Relaxed structures: F-43m BP(111)B on Pmc21 InGaN2(010) [wurtzite (10-10)]

4 cells of BP(111)B on 2 of InGaN2(010), with [1-10] along [10-1]; the film is strained by +4.4% and −1.7% in the plane and −0.2% along its normal. The learned potential PET-MAD placed the film on the substrate, for up to three pairs of terminations. DFT then relaxed up to 6 Å on each side of the interface, with the rest of the substrate held and the rest of the film rigid, and the same atoms of each slab alone.

The interface (36 B, 16 Ga, 16 In, 32 N and 36 P atoms), relaxed in r2SCAN+rVV10:
136
Lattice="3.3411 5.4497 0 -3.3411 5.4497 0 0 0 60.48" pbc="T T F"
N -1.671 3.511 7.683
N 1.67 3.511 7.683
Ga -1.673 5.277 8.048
Ga 1.668 5.277 8.048
N -0.003 0.595 8.632
In 0.001 2.744 8.63
N -0.003 6.044 8.632
In 0.001 8.194 8.63
N -0.002 3.261 10.794
In -0.003 5.421 10.783
N -0.002 8.711 10.794
In -0.003 10.87 10.783
Ga -1.671 2.728 11.696
Ga 1.67 2.728 11.696
N -1.673 6.23 11.806
N 1.668 6.23 11.806
N -1.671 3.499 13.485
N 1.671 3.499 13.485
Ga -1.671 5.442 13.583
Ga 1.671 5.442 13.583
N 0 0.553 14.492
N 0 6.003 14.492
In 0 2.724 14.558
In 0 8.173 14.558
N 0 3.278 16.648
In 0 5.449 16.582
N 0 8.728 16.648
In 0 10.898 16.582
Ga -1.671 8.167 17.557
Ga 1.671 8.167 17.557
N -1.671 6.223 17.655
N 1.671 6.223 17.655
N -1.671 3.499 19.333
N 1.671 3.499 19.333
Ga -1.671 5.442 19.432
Ga 1.671 5.442 19.432
N 0 0.553 20.341
N 0 6.003 20.341
In 0 2.724 20.407
In 0 8.173 20.407
In 0 5.449 22.43
In 0 10.898 22.43
N 0 3.278 22.496
N 0 8.728 22.496
Ga -1.671 8.167 23.405
Ga 1.671 8.167 23.405
N -1.671 6.223 23.504
N 1.671 6.223 23.504
N -1.635 3.486 25.216
N 1.635 3.486 25.216
Ga -1.702 5.44 25.258
Ga 1.703 5.44 25.258
N 0 6.142 25.986
In 0 2.505 26.215
N 0 0.404 26.298
In 0 8.33 26.349
In 0.001 5.168 27.778
N 0.001 3.1 28.395
N 0.001 8.921 28.489
In 0.001 0.085 29.069
N -1.25 6.244 29.198
N 1.252 6.244 29.198
Ga -1.617 8.182 29.315
Ga 1.619 8.182 29.315
B 0.001 6.117 29.951
P 0.001 0.353 31.748
P -1.665 3.083 31.719
P 1.667 3.084 31.719
P 0.001 5.858 31.853
B 0.001 3.976 32.364
B -1.695 6.709 32.433
B 1.698 6.709 32.433
B 0.001 9.418 32.381
P 0.001 3.974 34.353
P -1.679 6.707 34.383
P 1.681 6.707 34.383
P 0.001 9.41 34.355
B 0.001 2.143 35.024
B -1.673 4.859 35.006
B 1.676 4.859 35.006
B 0.001 7.583 35.022
P 0.001 2.126 36.977
P -1.669 4.851 36.977
P 1.672 4.851 36.977
P 0.001 7.576 36.977
B 0.001 0.291 37.623
B -1.669 3.016 37.623
B 1.672 3.016 37.623
B 0.001 5.74 37.623
P 0.001 0.31 39.586
P -1.669 3.035 39.586
P 1.672 3.035 39.586
P 0.001 5.76 39.586
B 0.001 3.924 40.231
B -1.669 6.649 40.231
B 1.672 6.649 40.231
B 0.001 9.374 40.231
P 0.001 3.943 42.194
P -1.669 6.668 42.194
P 1.672 6.668 42.194
P 0.001 9.393 42.194
B 0.001 2.107 42.84
B -1.669 4.832 42.84
B 1.672 4.832 42.84
B 0.001 7.557 42.84
P 0.001 2.126 44.802
P -1.669 4.851 44.802
P 1.672 4.851 44.802
P 0.001 7.576 44.802
B 0.001 0.291 45.448
B -1.669 3.016 45.448
B 1.672 3.016 45.448
B 0.001 5.74 45.448
P 0.001 0.31 47.41
P -1.669 3.035 47.41
P 1.672 3.035 47.41
P 0.001 5.76 47.41
B 0.001 3.924 48.056
B -1.669 6.649 48.056
B 1.672 6.649 48.056
B 0.001 9.374 48.056
P -0.003 3.908 50.012
P -1.671 6.633 50.026
P 1.67 6.646 50.02
P 0.002 9.359 50.012
B 1.67 4.798 50.614
B -0.004 2.075 50.666
B -1.671 4.783 50.665
B 0.002 7.526 50.667
P -0.033 2.129 52.716
P -1.677 4.714 52.69
P 1.664 4.81 52.655
P 0.017 7.576 52.716
B 0.047 0.267 52.881
B 1.663 2.913 52.873
B -0.063 5.716 52.885

The strained slab of F-43m BP(111)B alone (36 B and 36 P atoms), relaxed in r2SCAN+rVV10:
72
Lattice="3.3411 5.4497 0 -3.3411 5.4497 0 0 0 35.84" pbc="T T F"
B 0.001 4.027 6.959
P 0 0.42 7.516
P 0 5.824 7.737
P -1.597 3.172 7.75
P 1.597 3.172 7.751
B -1.749 6.724 8.307
B 1.749 6.724 8.307
B 0 9.56 8.304
B 0 4.052 8.681
P -1.672 6.744 10.319
P 1.67 6.744 10.319
P -0.001 9.463 10.317
P -0.001 4.024 10.517
B -0.001 2.157 11.018
B -1.692 4.917 11.02
B 1.691 4.917 11.02
B -0.001 7.627 10.989
P -0.001 2.168 12.977
P -1.672 4.893 12.977
P 1.669 4.893 12.977
P -0.001 7.618 12.977
B -0.001 0.333 13.623
B -1.671 3.058 13.623
B 1.67 3.058 13.623
B -0.001 5.783 13.623
P -0.001 0.352 15.585
P -1.672 3.077 15.585
P 1.669 3.077 15.585
P -0.001 5.802 15.585
B -0.001 3.966 16.231
B -1.671 6.691 16.231
B 1.67 6.691 16.231
B -0.001 9.416 16.231
P -0.001 3.985 18.194
P -1.672 6.71 18.194
P 1.67 6.71 18.194
P -0.001 9.435 18.194
B -0.001 2.15 18.839
B -1.672 4.874 18.839
B 1.67 4.874 18.839
B -0.001 7.599 18.839
P -0.001 2.168 20.802
P -1.672 4.893 20.802
P 1.669 4.893 20.802
P -0.001 7.618 20.802
B -0.001 0.333 21.448
B -1.671 3.058 21.448
B 1.67 3.058 21.448
B -0.001 5.783 21.448
P -0.001 0.352 23.41
P -1.672 3.077 23.41
P 1.669 3.077 23.41
P -0.001 5.802 23.41
B -0.001 3.966 24.056
B -1.671 6.691 24.056
B 1.67 6.691 24.056
B -0.001 9.416 24.056
P -0.006 3.951 26.012
P -1.673 6.676 26.026
P 1.667 6.688 26.02
P 0 9.402 26.011
B 1.667 4.84 26.614
B -0.006 2.117 26.666
B -1.673 4.825 26.664
B 0 7.568 26.667
P -0.035 2.171 28.716
P -1.679 4.756 28.69
P 1.662 4.852 28.654
P 0.014 7.618 28.715
B 0.045 0.31 28.881
B 1.661 2.955 28.872
B -0.065 5.758 28.884

The interface (36 B, 16 Ga, 16 In, 32 N and 36 P atoms), relaxed in r2SCAN+rVV10:
136
Lattice="3.3411 5.4497 0 -3.3411 5.4497 0 0 0 60.48" pbc="T T F"
N 0.001 3.218 7.232
N 0.001 8.668 7.232
In -0.001 5.247 7.458
In -0.001 10.697 7.458
Ga -1.669 8.164 8.071
Ga 1.672 8.164 8.071
N -1.672 6.226 8.273
N 1.67 6.226 8.273
N -1.671 3.503 9.924
N 1.67 3.503 9.924
Ga -1.67 5.433 10.096
Ga 1.671 5.433 10.096
N 0 0.567 10.948
N 0 6.016 10.948
In 0 2.741 10.993
In 0 8.19 10.993
In 0 5.449 13.03
In 0 10.898 13.03
N 0 3.278 13.096
N 0 8.728 13.096
Ga -1.671 8.167 14.005
Ga 1.671 8.167 14.005
N -1.671 6.223 14.103
N 1.671 6.223 14.103
N -1.671 3.499 15.781
N 1.671 3.499 15.781
Ga -1.671 5.442 15.88
Ga 1.671 5.442 15.88
N 0 0.553 16.789
N 0 6.003 16.789
In 0 2.724 16.855
In 0 8.173 16.855
N 0 3.278 18.944
In 0 5.449 18.878
N 0 8.728 18.944
In 0 10.898 18.878
Ga -1.671 8.167 19.853
Ga 1.671 8.167 19.853
N -1.671 6.223 19.952
N 1.671 6.223 19.952
N -1.671 3.499 21.63
N 1.671 3.499 21.63
Ga -1.671 5.442 21.728
Ga 1.671 5.442 21.728
N 0 0.553 22.637
N 0 6.003 22.637
In 0 2.724 22.703
In 0 8.173 22.703
In 3.316 5.439 24.725
In -0.026 5.463 24.728
N 0.025 3.29 24.766
N 0.012 8.716 24.805
Ga -1.621 2.729 25.672
Ga 1.659 2.725 25.682
N -1.708 6.236 25.848
N 1.643 6.228 25.852
N -1.505 3.517 27.405
N 1.704 3.509 27.455
Ga -1.72 5.414 27.58
Ga 1.627 5.433 27.599
In 0.098 8.221 28.389
N -0.108 0.529 28.614
N -0.101 5.993 28.581
In 0.155 2.847 28.775
P -0.241 5.759 30.296
P 3.091 5.772 30.331
P 1.28 8.475 30.556
B -0.364 3.917 30.87
B -1.917 6.513 30.997
B 1.397 6.606 31.043
B -0.195 9.486 31.095
P -0.248 3.87 32.872
P -1.923 6.614 32.924
P 1.403 6.586 32.979
P -0.307 9.369 32.976
B -0.263 2.041 33.576
B -1.922 4.769 33.592
B 1.382 4.764 33.621
B -0.266 7.507 33.592
P -0.268 2.033 35.559
P -1.938 4.758 35.559
P 1.403 4.758 35.559
P -0.268 7.483 35.559
B 1.403 2.922 36.205
B -0.268 5.647 36.205
B 3.073 5.647 36.205
B 1.403 8.372 36.205
P 1.403 2.941 38.167
P -0.268 5.666 38.167
P 3.073 5.666 38.167
P 1.403 8.391 38.167
B -0.268 3.831 38.813
B -1.938 6.555 38.813
B 1.403 6.555 38.813
B -0.268 9.28 38.813
P -0.268 3.85 40.776
P -1.938 6.574 40.776
P 1.403 6.574 40.776
P -0.268 9.299 40.776
B -0.268 2.014 41.421
B -1.938 4.739 41.421
B 1.403 4.739 41.421
B -0.268 7.464 41.421
P -0.268 2.033 43.384
P -1.938 4.758 43.384
P 1.403 4.758 43.384
P -0.268 7.483 43.384
B 1.403 2.922 44.029
B -0.268 5.647 44.029
B 3.073 5.647 44.029
B 1.403 8.372 44.029
P 1.403 2.941 45.992
P -0.268 5.666 45.992
P 3.073 5.666 45.992
P 1.403 8.391 45.992
B -0.268 3.831 46.638
B -1.938 6.555 46.638
B 1.403 6.555 46.638
B -0.268 9.28 46.638
P -0.27 3.837 48.59
P -1.92 6.531 48.592
P 1.38 6.53 48.593
P -0.27 9.272 48.649
B -0.271 1.972 49.023
B -1.942 4.7 49.298
B 1.401 4.699 49.3
B -0.271 7.436 49.299
P -0.273 1.962 50.882
P -1.943 4.687 51.395
P 1.396 4.687 51.397
P -0.273 7.441 51.401
B -0.274 5.583 51.592
B 1.204 2.767 51.861
B 3.068 5.764 51.871
B 1.59 8.216 51.861
P -0.269 1.941 53.257

The strained slab of F-43m BP(111)B alone (36 B and 36 P atoms), relaxed in r2SCAN+rVV10:
72
Lattice="3.3411 5.4497 0 -3.3411 5.4497 0 0 0 38.4" pbc="T T F"
P -0.235 5.754 7.713
P 3.013 5.753 7.713
P 1.389 8.371 7.714
B -0.712 4.109 8.509
B -1.952 6.159 8.504
B 1.389 6.597 8.532
B 0.149 9.558 8.51
P -0.273 3.859 10.398
P -1.952 6.611 10.403
P 1.389 6.589 10.433
P -0.29 9.309 10.399
B -1.952 4.759 11.049
B 1.389 4.752 11.048
B -0.288 2.026 11.053
B -0.275 7.475 11.053
P -0.282 2.018 13.016
P -1.952 4.743 13.016
P 1.389 4.743 13.016
P -0.282 7.468 13.016
B 1.389 2.907 13.661
B -0.282 5.632 13.661
B 3.059 5.632 13.661
B 1.389 8.357 13.661
P 1.389 2.926 15.624
P -0.282 5.651 15.624
P 3.059 5.651 15.624
P 1.389 8.376 15.624
B -0.282 3.815 16.27
B -1.952 6.54 16.27
B 1.389 6.54 16.27
B -0.282 9.265 16.27
P -0.282 3.834 18.232
P -1.953 6.559 18.232
P 1.389 6.559 18.232
P -0.282 9.284 18.232
B -0.282 1.999 18.878
B -1.952 4.724 18.878
B 1.389 4.724 18.878
B -0.282 7.448 18.878
P -0.282 2.018 20.84
P -1.952 4.743 20.84
P 1.389 4.743 20.84
P -0.282 7.468 20.84
B 1.389 2.907 21.486
B -0.282 5.632 21.486
B 3.059 5.632 21.486
B 1.389 8.357 21.486
P 1.389 2.926 23.448
P -0.282 5.651 23.448
P 3.059 5.651 23.448
P 1.389 8.376 23.448
B -0.282 3.815 24.094
B -1.952 6.54 24.094
B 1.389 6.54 24.094
B -0.282 9.265 24.094
P -0.284 3.822 26.047
P -1.934 6.516 26.049
P 1.366 6.515 26.05
P -0.285 9.257 26.105
B -0.285 1.957 26.479
B -1.957 4.685 26.754
B 1.387 4.684 26.756
B -0.285 7.421 26.755
P -0.287 1.947 28.338
P -1.957 4.672 28.851
P 1.382 4.672 28.853
P -0.287 7.425 28.858
B -0.288 5.567 29.049
B 1.19 2.752 29.318
B 3.054 5.749 29.328
B 1.576 8.201 29.317
P -0.283 1.926 30.713
